Relaxed structures: Fdd2 PtF4(010) on Fm-3m RbF(100)

3 cells of PtF4(010) on 5 of RbF(100), with [001] along [001]; the film is strained by +1.0% and +0.8% in the plane and +0.0% along its normal. The learned potential PET-MAD placed the film on the substrate, for up to three pairs of terminations. DFT then relaxed up to 6 Å on each side of the interface, with the rest of the substrate held and the rest of the film rigid, and the same atoms of each slab alone.

The interface (131 F, 24 Pt and 35 Rb atoms), relaxed in r2SCAN+rVV10:
190
Lattice="3.9514 3.9514 0 -11.8542 7.9028 0 0 0 51.84" pbc="T T F"
Rb 0 0.001 6.52
Rb -3.951 3.952 6.52
Rb 0 3.952 6.52
Rb -7.903 7.904 6.52
Rb -3.951 7.904 6.52
F -1.976 1.975 6.574
F 1.975 1.975 6.574
F -5.927 5.926 6.574
F -1.976 5.926 6.574
F -5.927 9.878 6.574
F 0.001 0.005 9.295
Rb -1.966 1.984 9.325
Rb 1.985 1.984 9.325
F -3.951 3.956 9.295
F 0.001 3.956 9.295
Rb -5.917 5.936 9.325
Rb -1.966 5.936 9.325
F -7.902 7.907 9.295
F -3.951 7.907 9.295
Rb -5.917 9.887 9.325
Rb 0 0 12.12
F -1.976 1.976 12.12
F 1.976 1.976 12.12
Rb -3.951 3.951 12.12
Rb 0 3.951 12.12
F -5.927 5.927 12.12
F -1.976 5.927 12.12
Rb -7.903 7.903 12.12
Rb -3.951 7.903 12.12
F -5.927 9.879 12.12
F 0 0 14.914
Rb -1.976 1.976 14.914
Rb 1.976 1.976 14.914
F -3.951 3.951 14.914
F 0 3.951 14.914
Rb -5.927 5.927 14.914
Rb -1.976 5.927 14.914
F -7.903 7.903 14.914
F -3.951 7.903 14.914
Rb -5.927 9.879 14.914
Rb 0 0 17.709
F -1.976 1.976 17.709
F 1.976 1.976 17.709
Rb -3.951 3.951 17.709
Rb 0 3.951 17.709
F -5.927 5.927 17.709
F -1.976 5.927 17.709
Rb -7.903 7.903 17.709
Rb -3.951 7.903 17.709
F -5.927 9.879 17.709
Rb -1.944 1.99 20.546
F -3.918 3.967 20.541
F 0.025 3.974 20.533
Rb -5.892 5.928 20.536
F -11.837 7.918 20.517
F -7.882 7.912 20.506
Rb -5.923 9.903 20.521
Rb 1.989 1.992 20.579
Rb -1.953 5.952 20.56
F -3.938 7.927 20.553
F -1.924 2.011 23.224
F -5.882 5.961 23.225
F -5.912 9.927 23.205
F -1.914 5.961 23.251
F -9.833 9.899 23.292
Rb -7.869 7.917 23.363
Rb 0.068 3.996 23.457
Rb -3.928 7.95 23.556
Rb -3.888 4.004 23.671
Rb -11.802 7.913 23.865
F -0.419 2.451 25.78
F -5.823 3.939 25.779
F -7.15 9.27 25.838
F -3.836 6.023 26.038
F -9.098 7.388 26.046
F 1.515 4.597 26.058
F -2.866 3.245 26.698
F -4.255 8.55 26.811
F -9.532 9.9 26.928
Pt -1.6 1.93 27.151
Pt -2.957 7.24 27.175
Pt -8.233 8.579 27.22
F -0.152 0.517 27.546
F -1.484 5.833 27.503
F -6.758 7.156 27.526
F -0.583 3.218 28.343
F -5.868 4.533 28.386
F -7.189 9.789 28.464
F 1.177 5.293 28.665
F -4.083 6.543 28.677
F -9.352 7.812 28.699
Pt -0.743 5.025 29.166
Pt -6.009 6.346 29.185
Pt -11.275 7.659 29.221
F 2.762 3.483 29.836
F -2.506 4.732 29.768
F -7.768 6.08 29.808
F 0.718 1.589 30.027
F -0.612 6.842 30.032
F -5.861 8.164 30.037
F -1.81 2.279 30.818
F 0.083 4.237 30.798
F -5.187 5.561 30.815
F -3.127 7.544 30.818
F -8.399 8.872 30.818
F -6.506 10.843 30.851
Pt -0.127 2.4 31.633
Pt -5.396 3.717 31.633
Pt -6.713 8.985 31.633
F -0.257 0.707 32.455
F 1.723 2.641 32.451
F -3.546 3.958 32.451
F -1.574 5.976 32.455
F -6.843 7.293 32.455
F -4.863 9.227 32.451
F -0.908 3.298 33.206
F -6.177 4.615 33.206
F 1.056 5.32 33.2
F -4.212 6.637 33.2
F -9.481 7.954 33.2
F -7.494 9.884 33.206
Pt -2.761 3.061 34.023
Pt -4.078 8.329 34.023
Pt -9.346 9.646 34.023
F 2.717 3.601 34.84
F -2.552 4.918 34.84
F -7.82 6.235 34.84
F 0.846 1.6 34.869
F -0.471 6.869 34.869
F -5.739 8.186 34.869
F -1.889 2.276 35.606
F 0.191 4.236 35.573
F -5.078 5.553 35.573
F -3.206 7.545 35.606
F -8.475 8.862 35.606
F -6.395 10.821 35.573
Pt 1.849 4.375 36.429
Pt -3.42 5.692 36.429
Pt -8.688 7.01 36.429
F -0.253 0.665 37.247
F -1.57 5.934 37.247
F -6.838 7.251 37.247
F 1.719 2.683 37.251
F -3.55 4 37.251
F -4.867 9.269 37.251
F -0.919 3.344 37.996
F -6.188 4.661 37.996
F 1.068 5.274 38.002
F -4.201 6.591 38.002
F -9.47 7.908 38.002
F -7.505 9.93 37.996
Pt -0.785 5.037 38.819
Pt -6.053 6.354 38.819
Pt -11.322 7.671 38.819
F 2.799 3.583 39.633
F -2.469 4.9 39.633
F -7.738 6.217 39.633
F 0.768 1.599 39.669
F -0.549 6.867 39.669
F -5.818 8.185 39.669
F 0.118 4.246 40.372
F -5.15 5.563 40.372
F -6.467 10.831 40.372
F -1.824 2.232 40.485
F -3.141 7.501 40.485
F -8.41 8.818 40.485
Pt -0.105 2.42 41.229
Pt -5.373 3.737 41.229
Pt -6.691 9.006 41.229
F 1.742 2.744 41.977
F -3.527 4.061 41.977
F -4.844 9.33 41.977
F -0.215 0.755 42.115
F -1.533 6.024 42.115
F -6.801 7.341 42.115
F -0.838 3.399 42.768
F -6.107 4.716 42.768
F -7.424 9.984 42.768
F 1.108 5.543 43.043
F -4.16 6.86 43.043
F -9.429 8.177 43.043
Pt -2.67 3.348 43.649
Pt -3.987 8.617 43.649
Pt -9.256 9.934 43.649
F 0.97 2.163 44.55
F -4.298 3.48 44.55
F -5.616 8.748 44.55
F -1.818 2.807 45.229
F -3.135 8.075 45.229
F -8.404 9.393 45.229

The strained slab of Fdd2 PtF4(010) alone (96 F and 24 Pt atoms), relaxed in r2SCAN+rVV10:
120
Lattice="3.9514 3.9514 0 -11.8542 7.9028 0 0 0 33.6" pbc="T T F"
F -0.496 2.585 7.139
F -5.763 3.907 7.141
F -7.082 9.172 7.138
F 1.489 4.631 7.463
F -3.776 5.954 7.465
F -9.047 7.265 7.464
F -2.909 3.279 8.182
F -4.225 8.553 8.183
F -9.495 9.865 8.183
Pt -1.617 1.971 8.499
Pt -2.933 7.246 8.502
Pt -8.202 8.558 8.499
F -0.118 0.552 8.843
F -1.436 5.823 8.841
F -6.705 7.138 8.842
F -0.571 3.252 9.712
F -5.834 4.569 9.718
F -7.155 9.834 9.714
F 1.186 5.256 10.025
F -4.081 6.578 10.027
F -9.352 7.889 10.022
Pt -0.732 5.032 10.491
Pt -5.999 6.351 10.492
Pt -11.269 7.664 10.493
F 2.761 3.445 11.09
F -2.506 4.763 11.091
F -7.774 6.085 11.091
F 0.72 1.587 11.323
F -0.598 6.858 11.322
F -5.863 8.177 11.322
F -1.795 2.288 12.121
F 0.075 4.253 12.127
F -5.193 5.569 12.127
F -3.112 7.555 12.12
F -8.381 8.871 12.122
F -6.507 10.84 12.13
Pt -0.109 2.399 12.924
Pt -5.377 3.716 12.924
Pt -6.695 8.984 12.924
F -0.239 0.706 13.745
F 1.741 2.64 13.742
F -3.527 3.957 13.742
F -1.556 5.975 13.745
F -6.824 7.292 13.745
F -4.845 9.226 13.742
F -0.89 3.297 14.497
F -6.159 4.614 14.497
F 1.074 5.319 14.491
F -4.194 6.636 14.491
F -9.463 7.953 14.491
F -7.476 9.883 14.497
Pt -2.742 3.06 15.313
Pt -4.06 8.329 15.313
Pt -9.328 9.646 15.313
F 2.735 3.6 16.131
F -2.534 4.917 16.131
F -7.802 6.234 16.131
F 0.865 1.599 16.16
F -0.453 6.868 16.16
F -5.721 8.185 16.16
F -1.871 2.276 16.897
F 0.209 4.235 16.864
F -5.06 5.552 16.864
F -3.188 7.544 16.897
F -8.457 8.861 16.897
F -6.377 10.82 16.864
Pt 1.867 4.374 17.72
Pt -3.402 5.691 17.72
Pt -8.67 7.009 17.72
F -0.235 0.664 18.538
F 1.737 2.682 18.541
F -3.532 3.999 18.541
F -1.552 5.933 18.538
F -6.82 7.25 18.538
F -4.849 9.268 18.541
F -0.901 3.343 19.287
F -6.17 4.66 19.287
F 1.086 5.273 19.293
F -4.183 6.59 19.293
F -9.451 7.907 19.293
F -7.487 9.929 19.287
Pt -0.767 5.036 20.109
Pt -6.035 6.353 20.109
Pt -11.304 7.67 20.109
F 2.817 3.582 20.924
F -2.451 4.899 20.924
F -7.72 6.216 20.924
F 0.786 1.598 20.96
F -0.531 6.867 20.96
F -5.8 8.184 20.96
F 0.137 4.245 21.663
F -5.132 5.562 21.663
F -6.449 10.83 21.663
F -1.806 2.231 21.776
F -3.123 7.5 21.776
F -8.392 8.817 21.776
Pt -0.087 2.419 22.519
Pt -5.355 3.736 22.519
Pt -6.672 9.005 22.519
F 1.76 2.743 23.267
F -3.509 4.06 23.267
F -4.826 9.329 23.267
F -0.197 0.755 23.405
F -1.514 6.023 23.405
F -6.783 7.34 23.405
F -0.82 3.398 24.058
F -6.089 4.715 24.058
F -7.406 9.983 24.058
F 1.126 5.542 24.334
F -4.142 6.859 24.334
F -9.411 8.176 24.334
Pt -2.652 3.347 24.94
Pt -3.969 8.616 24.94
Pt -9.237 9.933 24.94
F 0.988 2.162 25.841
F -4.28 3.479 25.841
F -5.598 8.747 25.841
F -1.8 2.806 26.52
F -3.117 8.075 26.52
F -8.386 9.392 26.52
